Relaxed structures from a DFT study of S substituting for Mo at the metastable form of the coincidence interface of tetragonal MoSi2(110) with O-terminated α-quartz SiO2(0001)

They can include metastable forms and reference structures, such as a clean host or a free molecule. Learned potentials proposed many of the starting structures, and made any amorphous part.

A slab (Mo46O84SSi129, net moment 3.6 μB), relaxed in r2SCAN with the first 48 atoms held:
260
Lattice="13.5521 0 0 6.7438 11.755 0 0 0 35.91" pbc="T T F"
Si 11.629 4.915 14.984
Si 16.412 6.561 15.229
Si 6.897 3.696 15.343
Si 12.889 10.057 15.307
Si 10.749 0.169 15.443
Si 2.037 1.526 15.464
O 11.441 3.391 15.498
Si 7.869 8.209 15.552
O 16.243 5.187 16.089
O 13.506 8.804 16.125
O 2.252 0.127 16.235
O 16.265 7.817 16.206
O 7.321 2.45 16.288
O 6.627 4.956 16.338
O 11.479 5.898 16.261
O 17.121 10.687 16.451
O 12.354 11.065 16.483
O 11.217 1.247 16.599
O 8.364 7.029 16.608
O 7.086 9.258 16.568
O 1.825 2.641 16.655
Si 11.406 2.902 17.094
Si 16.162 5.183 17.779
Si 13.852 8.949 17.808
Si 11.579 5.293 17.901
Si 15.999 10.393 17.863
Si 7.041 2.45 17.971
Si 7.023 5.032 18.02
Si 9.335 6.453 18.048
Si 6.999 10.368 17.986
Si 11.564 10.442 18.001
Si 2.583 2.683 18.193
Mo 13.804 3.891 18.23
Mo 16.165 7.792 18.203
Mo 9.335 11.605 18.162
Mo 18.325 11.553 18.248
Mo 4.813 3.811 18.348
Mo 9.316 3.824 18.268
Si 13.864 6.447 18.31
Mo 7.016 7.773 18.266
Mo 11.55 7.816 18.341
Mo 13.792 11.643 18.301
Si 9.194 1.23 18.445
Si 4.851 1.255 18.372
Si 4.839 6.353 18.38
Si 9.421 9.106 18.389
Si 18.327 9.046 18.489
Si 13.203 1.589 18.633
O 3.877 2.506 6.5
O 10.236 9.241 6.722
O 4.84 1.27 6.783
O 8.74 5.082 6.782
O 5.329 7.557 6.795
O 12.907 1.069 6.86
O 15.033 11.207 6.994
O 15.058 5.228 7.105
O 7.734 10.999 7.83
Si 4.48 2.305 7.988
O 8.233 6.041 7.979
O 17.541 9.392 7.97
Si 13.519 0.513 8.24
Si 9.959 9.834 8.201
O 15.642 4.262 8.255
Si 9.052 4.679 8.316
Si 5.043 8.123 8.28
O 9.096 11.274 8.269
O 16.185 9.05 8.382
Si 15.353 10.524 8.404
O 5.632 3.258 8.568
Si 14.589 5.442 8.642
O 10.537 4.719 8.892
O 6.376 8.697 8.984
O 9.103 8.717 9.005
O 11.323 10.267 8.962
O 12.276 0.007 9.147
O 14.401 1.549 9.118
O 8.246 3.499 9.055
O 13.101 5.118 9.102
O 3.599 1.775 9.21
O 14.001 10.1 9.201
O 4.311 7.109 9.306
O 16.295 11.526 9.267
O 15.155 6.667 9.516
Si 6.759 3.431 9.705
Si 7.73 8.614 9.849
Si 11.732 4.973 9.939
Si 2.189 1.686 9.991
Si 12.583 10.153 9.962
Si 17.695 11.651 10.052
Si 16.591 6.887 10.26
O 6.504 4.807 10.512
O 7.721 7.202 10.637
O 6.718 2.169 10.704
O 2.065 3.097 10.775
O 11.419 6.327 10.765
O 12.418 8.804 10.838
O 10.795 1.249 10.925
O 11.862 3.713 10.943
O 7.77 9.831 10.926
O 3.32 5.495 11.047
O 17.889 10.365 11.033
O 12.562 11.431 10.964
O 2.283 0.476 11.071
O 16.438 8.121 11.304
Si 7.165 5.938 11.452
Si 6.374 0.979 11.725
Si 11.92 7.546 11.7
Si 11.227 2.506 11.812
Si 2.562 4.262 11.755
Si 8.366 10.993 11.862
Si 17.18 9.345 12.06
O 8.471 5.299 12.175
O 14.732 4.819 12.388
O 7.761 0.607 12.497
O 6.013 6.393 12.491
O 9.906 3.073 12.573
O 13.175 7.024 12.582
O 10.682 8.017 12.654
O 7.103 11.535 12.723
O 5.234 1.492 12.767
O 3.616 3.66 12.815
O 9.528 10.409 12.841
O 12.352 1.99 12.865
O 16.078 10.188 12.91
O 18.322 8.713 13.036
Si 9.235 4.38 13.247
Si 14.055 5.915 13.349
Si 5.428 7.359 13.64
Si 15.215 11.386 13.56
Si 13.136 0.827 13.658
Si 4.444 2.58 13.665
Si 10.251 9.217 13.651
O 10.439 5.234 13.931
O 15.243 6.667 14.124
O 13.086 5.095 14.348
O 8.139 3.956 14.356
O 11.607 9.699 14.395
O 9.472 0.506 14.526
O 4.319 6.571 14.507
O 14.038 10.762 14.459
O 18.806 11.709 14.536
O 14.227 1.551 14.611
O 3.371 1.828 14.618
O 5.531 3.379 14.558
O 6.722 7.721 14.56
O 9.173 8.722 14.78
Mo 1.442 1.856 20.424
Si 8.216 3.176 20.431
Si 10.45 4.474 20.375
Si 14.953 4.501 20.424
Si 14.997 7.118 20.444
Si 12.704 8.431 20.438
Si 8.195 11.012 20.417
Si 12.713 10.995 20.434
Si 17.193 11.009 20.419
Si 3.674 0.538 20.473
Si 8.176 0.525 20.535
Mo 10.477 1.846 20.518
Mo 5.931 1.862 20.543
Si 3.692 3.201 20.493
Si 12.691 3.277 20.453
Si 5.945 4.452 20.459
Mo 3.68 5.802 20.538
Mo 8.199 5.8 20.473
Mo 12.716 5.816 20.488
Si 5.955 7.087 20.503
Si 10.464 7.106 20.466
Si 8.158 8.384 20.459
Si 17.177 8.395 20.543
Mo 5.942 9.704 20.54
Mo 14.97 9.703 20.539
Si 12.713 0.452 20.601
Mo 10.43 9.721 20.552
Si 4.827 1.218 22.722
Si 9.358 1.223 22.716
Si 13.863 1.236 22.747
Si 2.539 2.524 22.724
Mo 9.337 3.823 22.739
Mo 13.844 3.823 22.727
Si 7.083 5.139 22.719
Si 11.586 5.145 22.704
Si 4.795 6.429 22.736
Si 9.308 6.431 22.705
Si 13.824 6.451 22.707
Si 9.319 9.057 22.721
Si 13.839 9.067 22.714
Si 18.362 9.055 22.739
Si 7.07 2.516 22.753
Si 11.583 2.524 22.772
Mo 4.811 3.822 22.762
Si 16.102 5.136 22.753
Mo 7.06 7.743 22.764
Mo 16.1 7.736 22.764
Mo 11.581 7.753 22.752
Si 7.057 10.346 22.761
Si 11.58 10.362 22.765
Si 16.075 10.356 22.756
Mo 9.291 11.686 22.753
Mo 13.819 11.679 22.774
Mo 18.343 11.669 22.772
Mo 14.984 9.74 24.945
Si 3.659 0.544 24.973
Si 12.7 0.547 25.03
Mo 1.425 1.882 25.001
Mo 5.933 1.863 25.027
Si 3.684 3.179 25.047
Si 8.219 3.194 24.981
Si 5.919 4.458 25.006
Si 10.449 4.5 24.99
Si 14.967 4.493 25.022
Mo 3.681 5.771 25.002
Mo 8.2 5.787 24.991
Mo 12.714 5.796 24.972
Si 5.948 7.076 25.03
Si 10.482 7.125 24.984
Si 15 7.175 24.976
Si 8.19 8.372 25.024
Si 17.229 8.415 24.997
Mo 5.937 9.691 24.985
Mo 10.424 9.713 24.981
Si 8.164 11.004 25.016
Si 8.203 0.563 25.055
Mo 10.476 1.889 25.061
Si 12.704 3.202 25.09
Si 12.721 8.418 25.059
Si 12.741 10.993 25.066
Si 17.215 11.009 25.055
Si 13.959 6.438 27.031
Si 4.72 1.136 27.213
Si 13.777 1.424 27.16
Si 7.141 2.514 27.183
Mo 9.355 3.851 27.187
Si 7.015 5.037 27.209
Si 9.441 6.475 27.201
Mo 7.097 7.626 27.229
Mo 11.64 7.746 27.244
Mo 16.14 7.8 27.177
Si 18.398 8.989 27.246
Si 7.027 10.116 27.233
Si 11.387 10.419 27.167
Si 15.978 10.368 27.217
Mo 9.184 11.612 27.207
Mo 18.362 11.674 27.241
Si 2.538 2.37 27.276
Mo 4.81 3.734 27.291
Mo 13.833 3.953 27.265
Si 11.58 5.177 27.263
Si 16.163 5.316 27.325
Si 4.782 6.437 27.265
Si 9.345 9.016 27.288
Mo 13.748 11.731 27.288
Si 9.35 1.177 27.417
Mo 11.514 2.543 27.535
Si 14.236 7.999 28.75
S 12.878 9.777 28.731
Si 7.056 11.708 28.925
Si 8.183 5.823 29.049
Si 5.869 1.98 29.071
Si 2.513 3.806 29.054
Si 12.778 6.095 29.164

A slab (Mo47O84Si129, net moment 3.6 μB), relaxed in r2SCAN with the first 48 atoms held:
260
Lattice="13.5521 0 0 6.7438 11.755 0 0 0 35.91" pbc="T T F"
Si 11.629 4.915 14.984
Si 16.412 6.561 15.229
Si 6.897 3.696 15.343
Si 12.889 10.057 15.307
Si 10.749 0.169 15.443
Si 2.037 1.526 15.464
O 11.441 3.391 15.498
Si 7.869 8.209 15.552
O 16.243 5.187 16.089
O 13.506 8.804 16.125
O 2.252 0.127 16.235
O 16.265 7.817 16.206
O 7.321 2.45 16.288
O 6.627 4.956 16.338
O 11.479 5.898 16.261
O 17.121 10.687 16.451
O 12.354 11.065 16.483
O 11.217 1.247 16.599
O 8.364 7.029 16.608
O 7.086 9.258 16.568
O 1.825 2.641 16.655
Si 11.406 2.902 17.094
Si 16.162 5.183 17.779
Si 13.852 8.949 17.808
Si 11.579 5.293 17.901
Si 15.999 10.393 17.863
Si 7.041 2.45 17.971
Si 7.023 5.032 18.02
Si 9.335 6.453 18.048
Si 6.999 10.368 17.986
Si 11.564 10.442 18.001
Si 2.583 2.683 18.193
Mo 13.804 3.891 18.23
Mo 16.165 7.792 18.203
Mo 9.335 11.605 18.162
Mo 18.325 11.553 18.248
Mo 4.813 3.811 18.348
Mo 9.316 3.824 18.268
Si 13.864 6.447 18.31
Mo 7.016 7.773 18.266
Mo 11.55 7.816 18.341
Mo 13.792 11.643 18.301
Si 9.194 1.23 18.445
Si 4.851 1.255 18.372
Si 4.839 6.353 18.38
Si 9.421 9.106 18.389
Si 18.327 9.046 18.489
Si 13.203 1.589 18.633
O 3.885 2.494 6.499
O 10.235 9.241 6.722
O 4.849 1.259 6.791
O 8.738 5.085 6.782
O 5.331 7.554 6.796
O 12.908 1.068 6.861
O 15.032 11.205 6.994
O 15.057 5.23 7.103
O 7.737 10.999 7.832
Si 4.486 2.3 7.99
O 8.231 6.043 7.979
O 17.544 9.391 7.969
Si 13.522 0.513 8.241
O 15.643 4.262 8.25
Si 9.961 9.834 8.202
Si 9.053 4.682 8.316
Si 5.045 8.123 8.28
O 9.099 11.274 8.272
O 16.187 9.05 8.382
Si 15.355 10.524 8.403
O 5.636 3.257 8.568
Si 14.59 5.442 8.641
O 10.538 4.726 8.889
O 6.378 8.697 8.984
O 9.106 8.716 9.006
O 11.327 10.264 8.96
O 12.279 0.009 9.149
O 14.404 1.55 9.118
O 8.25 3.501 9.056
O 13.103 5.117 9.103
O 3.603 1.775 9.213
O 14.005 10.1 9.204
O 4.313 7.11 9.309
O 16.298 11.526 9.264
O 15.157 6.666 9.515
Si 6.763 3.433 9.705
Si 7.732 8.615 9.85
Si 11.733 4.975 9.938
Si 2.192 1.688 9.992
Si 12.586 10.154 9.962
Si 17.697 11.651 10.052
Si 16.592 6.888 10.26
O 6.505 4.81 10.509
O 7.722 7.206 10.642
O 6.722 2.173 10.706
O 2.067 3.101 10.772
O 11.423 6.329 10.765
O 12.42 8.807 10.841
O 10.794 1.248 10.927
O 11.858 3.713 10.941
O 7.773 9.836 10.923
O 17.89 10.364 11.032
O 12.563 11.435 10.961
O 2.284 0.48 11.075
O 3.321 5.498 11.051
O 16.436 8.123 11.303
Si 7.167 5.939 11.452
Si 6.374 0.981 11.725
Si 11.921 7.548 11.701
Si 11.227 2.506 11.812
Si 2.562 4.264 11.755
Si 8.367 10.996 11.862
Si 17.18 9.345 12.059
O 8.472 5.298 12.173
O 14.73 4.82 12.386
O 7.76 0.607 12.498
O 6.014 6.39 12.493
O 9.907 3.072 12.575
O 13.174 7.027 12.585
O 10.681 8.018 12.654
O 7.103 11.535 12.723
O 5.233 1.495 12.765
O 3.613 3.662 12.818
O 9.528 10.41 12.841
O 12.353 1.992 12.864
O 16.08 10.189 12.911
O 18.322 8.711 13.035
Si 9.235 4.38 13.247
Si 14.055 5.916 13.349
Si 5.428 7.358 13.639
Si 15.215 11.386 13.56
Si 13.136 0.827 13.657
Si 4.443 2.581 13.665
Si 10.251 9.217 13.651
O 10.439 5.234 13.931
O 15.245 6.666 14.123
O 13.087 5.095 14.348
O 8.138 3.957 14.356
O 11.607 9.699 14.394
O 9.471 0.506 14.527
O 4.319 6.571 14.508
O 14.038 10.761 14.459
O 18.806 11.71 14.535
O 14.227 1.551 14.611
O 3.372 1.827 14.618
O 5.53 3.379 14.559
O 6.722 7.722 14.559
O 9.174 8.722 14.78
Mo 1.444 1.854 20.426
Si 8.216 3.175 20.424
Si 10.45 4.475 20.374
Si 14.953 4.5 20.423
Si 14.997 7.119 20.441
Si 12.705 8.429 20.439
Si 8.195 11.011 20.42
Si 12.711 10.992 20.426
Si 17.194 11.009 20.414
Si 3.673 0.537 20.474
Si 8.175 0.524 20.533
Mo 10.479 1.847 20.518
Mo 5.93 1.861 20.543
Si 3.692 3.2 20.492
Si 12.692 3.278 20.451
Si 5.944 4.453 20.456
Mo 3.68 5.805 20.543
Mo 8.198 5.801 20.471
Mo 12.716 5.816 20.489
Si 5.955 7.09 20.503
Si 10.464 7.106 20.462
Si 8.158 8.385 20.461
Si 17.179 8.395 20.545
Mo 5.943 9.704 20.546
Mo 14.97 9.701 20.542
Si 12.716 0.452 20.601
Mo 10.429 9.72 20.557
Si 4.828 1.216 22.728
Si 9.362 1.225 22.714
Si 13.868 1.238 22.747
Si 2.54 2.524 22.72
Si 7.071 2.519 22.742
Mo 9.334 3.822 22.731
Mo 13.847 3.821 22.727
Si 7.08 5.14 22.712
Si 11.593 5.142 22.709
Si 4.793 6.432 22.741
Si 9.305 6.43 22.696
Si 13.828 6.445 22.695
Si 9.32 9.056 22.732
Si 13.839 9.068 22.721
Si 18.363 9.058 22.747
Si 16.082 10.356 22.734
Si 11.586 2.523 22.765
Mo 4.81 3.824 22.758
Si 16.099 5.136 22.756
Mo 7.059 7.745 22.77
Mo 11.578 7.749 22.753
Mo 16.095 7.746 22.777
Si 7.062 10.348 22.774
Si 11.574 10.357 22.765
Mo 9.295 11.682 22.766
Mo 13.823 11.674 22.769
Mo 18.344 11.668 22.775
Si 3.663 0.535 24.998
Si 8.227 0.569 24.976
Si 12.71 0.553 25.014
Mo 1.432 1.884 25.001
Mo 5.942 1.863 25.019
Si 3.674 3.189 25.031
Si 8.207 3.187 24.985
Si 5.916 4.472 24.99
Si 10.425 4.474 24.951
Si 14.961 4.496 25.028
Mo 3.665 5.785 25.005
Mo 8.191 5.78 24.982
Mo 12.724 5.787 24.981
Si 5.943 7.087 25.031
Si 10.468 7.097 24.981
Si 14.992 7.122 24.981
Si 8.188 8.37 25.031
Si 12.711 8.396 25.026
Si 17.228 8.414 25.008
Mo 5.931 9.703 25.001
Mo 10.445 9.699 25.014
Mo 14.96 9.734 24.998
Si 12.714 11.015 25.047
Mo 10.474 1.88 25.061
Si 12.693 3.185 25.102
Si 8.184 11.003 25.051
Si 17.227 11.015 25.057
Si 13.8 1.41 27.137
Si 11.51 5.096 27.101
Mo 16.121 7.833 27.132
Si 4.671 1.233 27.189
Si 7.097 2.541 27.198
Mo 4.814 3.779 27.239
Mo 9.339 3.839 27.181
Si 7.002 5.08 27.201
Si 9.392 6.445 27.222
Si 13.91 6.554 27.198
Mo 7.087 7.649 27.223
Mo 11.622 7.652 27.197
Si 7.049 10.157 27.242
Mo 9.25 11.627 27.24
Mo 18.395 11.706 27.231
Si 2.523 2.403 27.3
Mo 13.805 3.938 27.27
Si 4.783 6.455 27.274
Si 9.326 8.969 27.321
Si 18.396 9.016 27.294
Si 13.926 9.1 27.325
Si 11.47 10.129 27.267
Si 16.066 10.409 27.27
Mo 13.775 11.716 27.259
Si 9.38 1.23 27.394
Si 16.167 5.356 27.373
Mo 11.581 2.555 27.699
Si 0.316 -0.001 28.939
Si 12.664 5.714 29.04
Mo 12.13 11.565 29.024
Si 2.51 3.836 29.096
Si 8.176 5.773 29.069
Si 5.522 2.271 29.157

A slab (Mo46O84SSi129, net moment 3.6 μB), relaxed in r2SCAN with the first 48 atoms held:
260
Lattice="13.5521 0 0 6.7438 11.755 0 0 0 35.91" pbc="T T F"
Si 11.629 4.915 14.984
Si 16.412 6.561 15.229
Si 6.897 3.696 15.343
Si 12.889 10.057 15.307
Si 10.749 0.169 15.443
Si 2.037 1.526 15.464
O 11.441 3.391 15.498
Si 7.869 8.209 15.552
O 16.243 5.187 16.089
O 13.506 8.804 16.125
O 2.252 0.127 16.235
O 16.265 7.817 16.206
O 7.321 2.45 16.288
O 6.627 4.956 16.338
O 11.479 5.898 16.261
O 17.121 10.687 16.451
O 12.354 11.065 16.483
O 11.217 1.247 16.599
O 8.364 7.029 16.608
O 7.086 9.258 16.568
O 1.825 2.641 16.655
Si 11.406 2.902 17.094
Si 16.162 5.183 17.779
Si 13.852 8.949 17.808
Si 11.579 5.293 17.901
Si 15.999 10.393 17.863
Si 7.041 2.45 17.971
Si 7.023 5.032 18.02
Si 9.335 6.453 18.048
Si 6.999 10.368 17.986
Si 11.564 10.442 18.001
Si 2.583 2.683 18.193
Mo 13.804 3.891 18.23
Mo 16.165 7.792 18.203
Mo 9.335 11.605 18.162
Mo 18.325 11.553 18.248
Mo 4.813 3.811 18.348
Mo 9.316 3.824 18.268
Si 13.864 6.447 18.31
Mo 7.016 7.773 18.266
Mo 11.55 7.816 18.341
Mo 13.792 11.643 18.301
Si 9.194 1.23 18.445
Si 4.851 1.255 18.372
Si 4.839 6.353 18.38
Si 9.421 9.106 18.389
Si 18.327 9.046 18.489
Si 13.203 1.589 18.633
O 3.88 2.502 6.5
O 10.238 9.242 6.721
O 4.845 1.268 6.786
O 8.745 5.076 6.778
O 5.329 7.556 6.796
O 12.91 1.067 6.86
O 15.031 11.204 6.994
O 15.059 5.228 7.105
O 7.736 10.997 7.833
Si 4.482 2.304 7.989
O 8.236 6.039 7.971
O 17.544 9.393 7.973
Si 13.521 0.513 8.241
Si 9.962 9.834 8.2
O 15.642 4.261 8.255
Si 9.055 4.677 8.315
Si 5.045 8.124 8.28
O 9.099 11.274 8.271
O 16.188 9.051 8.384
Si 15.355 10.524 8.405
O 5.633 3.259 8.568
Si 14.591 5.443 8.643
O 10.539 4.718 8.893
O 6.379 8.697 8.983
O 9.107 8.716 9.004
O 11.327 10.267 8.96
O 12.278 0.009 9.149
O 14.403 1.55 9.118
O 8.248 3.5 9.055
O 13.102 5.122 9.103
O 3.602 1.774 9.211
O 14.005 10.101 9.206
O 4.314 7.109 9.309
O 16.297 11.528 9.265
O 15.158 6.668 9.515
Si 6.76 3.432 9.705
Si 7.734 8.614 9.848
Si 11.733 4.974 9.94
Si 2.192 1.687 9.992
Si 12.585 10.153 9.963
Si 17.697 11.652 10.051
Si 16.593 6.888 10.261
O 6.505 4.809 10.511
O 7.725 7.202 10.636
O 6.719 2.171 10.704
O 2.067 3.099 10.773
O 11.418 6.327 10.766
O 12.418 8.804 10.838
O 10.795 1.25 10.926
O 11.864 3.713 10.943
O 7.774 9.832 10.924
O 17.889 10.366 11.033
O 12.562 11.431 10.965
O 2.284 0.478 11.074
O 3.321 5.497 11.05
O 16.438 8.123 11.304
Si 7.166 5.939 11.451
Si 6.373 0.981 11.725
Si 11.919 7.547 11.701
Si 11.228 2.507 11.811
Si 2.561 4.264 11.755
Si 8.366 10.995 11.862
Si 17.179 9.347 12.06
O 8.47 5.301 12.177
O 14.73 4.82 12.386
O 7.759 0.609 12.499
O 6.013 6.397 12.489
O 9.907 3.074 12.572
O 13.173 7.025 12.584
O 10.681 8.019 12.654
O 7.102 11.535 12.722
O 5.232 1.494 12.765
O 3.612 3.662 12.819
O 9.528 10.411 12.843
O 12.351 1.991 12.866
O 16.078 10.19 12.909
O 18.32 8.715 13.038
Si 9.235 4.381 13.247
Si 14.055 5.915 13.349
Si 5.428 7.361 13.639
Si 15.214 11.388 13.56
Si 13.136 0.827 13.657
Si 4.443 2.581 13.666
Si 10.251 9.218 13.651
O 10.439 5.234 13.931
O 15.244 6.666 14.124
O 13.086 5.095 14.348
O 8.139 3.956 14.356
O 11.607 9.699 14.394
O 9.471 0.507 14.526
O 4.319 6.571 14.507
O 14.038 10.762 14.46
O 18.806 11.709 14.536
O 14.228 1.551 14.61
O 3.372 1.828 14.62
O 5.531 3.38 14.558
O 6.722 7.722 14.559
O 9.174 8.722 14.78
Mo 1.443 1.854 20.422
Si 8.214 3.174 20.43
Si 12.686 3.276 20.446
Si 10.445 4.473 20.375
Si 14.951 4.499 20.418
Si 14.998 7.12 20.438
Si 12.702 8.431 20.439
Si 8.195 11.011 20.421
Si 12.712 10.995 20.433
Si 17.191 11.01 20.414
Si 3.674 0.536 20.476
Si 8.173 0.527 20.539
Mo 10.474 1.844 20.526
Si 3.695 3.2 20.49
Si 5.947 4.45 20.457
Mo 3.68 5.806 20.537
Mo 8.197 5.799 20.474
Mo 12.713 5.817 20.485
Si 5.958 7.09 20.499
Si 10.459 7.105 20.457
Si 8.158 8.386 20.462
Si 17.179 8.398 20.542
Mo 5.941 9.704 20.546
Mo 14.968 9.705 20.548
Si 12.712 0.451 20.599
Mo 5.932 1.857 20.55
Mo 10.43 9.72 20.557
Si 4.829 1.217 22.735
Si 9.354 1.225 22.733
Si 13.865 1.237 22.744
Si 2.542 2.521 22.711
Mo 9.331 3.82 22.74
Mo 13.843 3.823 22.713
Si 7.083 5.138 22.721
Si 11.58 5.138 22.698
Si 16.105 5.136 22.731
Si 4.801 6.436 22.717
Si 9.302 6.43 22.704
Si 13.823 6.447 22.683
Mo 11.573 7.748 22.746
Si 9.316 9.06 22.735
Si 13.844 9.069 22.722
Si 18.362 9.055 22.749
Si 16.08 10.357 22.735
Si 7.069 2.512 22.764
Si 11.582 2.523 22.771
Mo 4.813 3.823 22.759
Mo 7.058 7.745 22.77
Mo 16.095 7.755 22.773
Si 7.058 10.346 22.771
Si 11.571 10.364 22.766
Mo 9.292 11.685 22.76
Mo 13.829 11.663 22.799
Mo 18.34 11.666 22.778
Si 14.998 7.121 24.947
Si 3.658 0.544 25.01
Si 12.712 0.557 25.011
Mo 1.427 1.895 24.983
Mo 5.938 1.857 25.046
Si 3.698 3.172 25.029
Si 8.213 3.183 25.009
Si 5.919 4.465 25.009
Si 10.43 4.48 24.97
Si 14.955 4.475 24.961
Mo 3.685 5.798 24.962
Mo 8.193 5.78 25.002
Mo 12.72 5.782 24.95
Si 5.953 7.083 25.033
Si 10.465 7.111 24.989
Si 8.186 8.372 25.034
Si 12.67 8.415 24.967
Si 17.23 8.4 25.026
Mo 5.918 9.696 25.006
Mo 10.425 9.711 24.993
Si 8.169 11.006 25.034
Si 17.231 11.027 25.029
Si 8.2 0.565 25.07
Mo 10.479 1.884 25.058
Si 12.694 3.185 25.122
Mo 14.942 9.699 25.064
Si 12.687 11.022 25.069
Si 13.835 6.516 27.036
Si 13.79 1.453 27.138
Si 16.199 5.181 27.076
Si 7.101 2.571 27.247
Mo 9.36 3.854 27.19
Si 6.997 5.071 27.244
Si 11.575 5.1 27.154
Si 9.447 6.47 27.232
Mo 7.093 7.649 27.228
Mo 11.652 7.737 27.178
Mo 16.052 7.754 27.196
Si 16.192 10.446 27.21
Mo 9.183 11.642 27.213
Mo 18.396 11.727 27.215
Si 4.714 1.129 27.271
Si 2.532 2.394 27.281
Mo 4.772 3.775 27.25
Mo 13.896 3.964 27.262
Si 4.792 6.427 27.277
Si 9.361 9.024 27.29
Si 18.4 8.991 27.302
Si 7.033 10.138 27.276
Si 11.411 10.353 27.343
Mo 13.817 11.65 27.26
Si 9.391 1.259 27.399
S 13.97 9.148 27.416
Mo 11.578 2.544 27.739
Si 0.328 0.016 28.933
Si 15.086 6.029 29.044
Si 6.064 1.636 29.098
Si 2.702 3.902 29.09
Si 8.191 5.843 29.068
Si 12.675 6.016 29.112
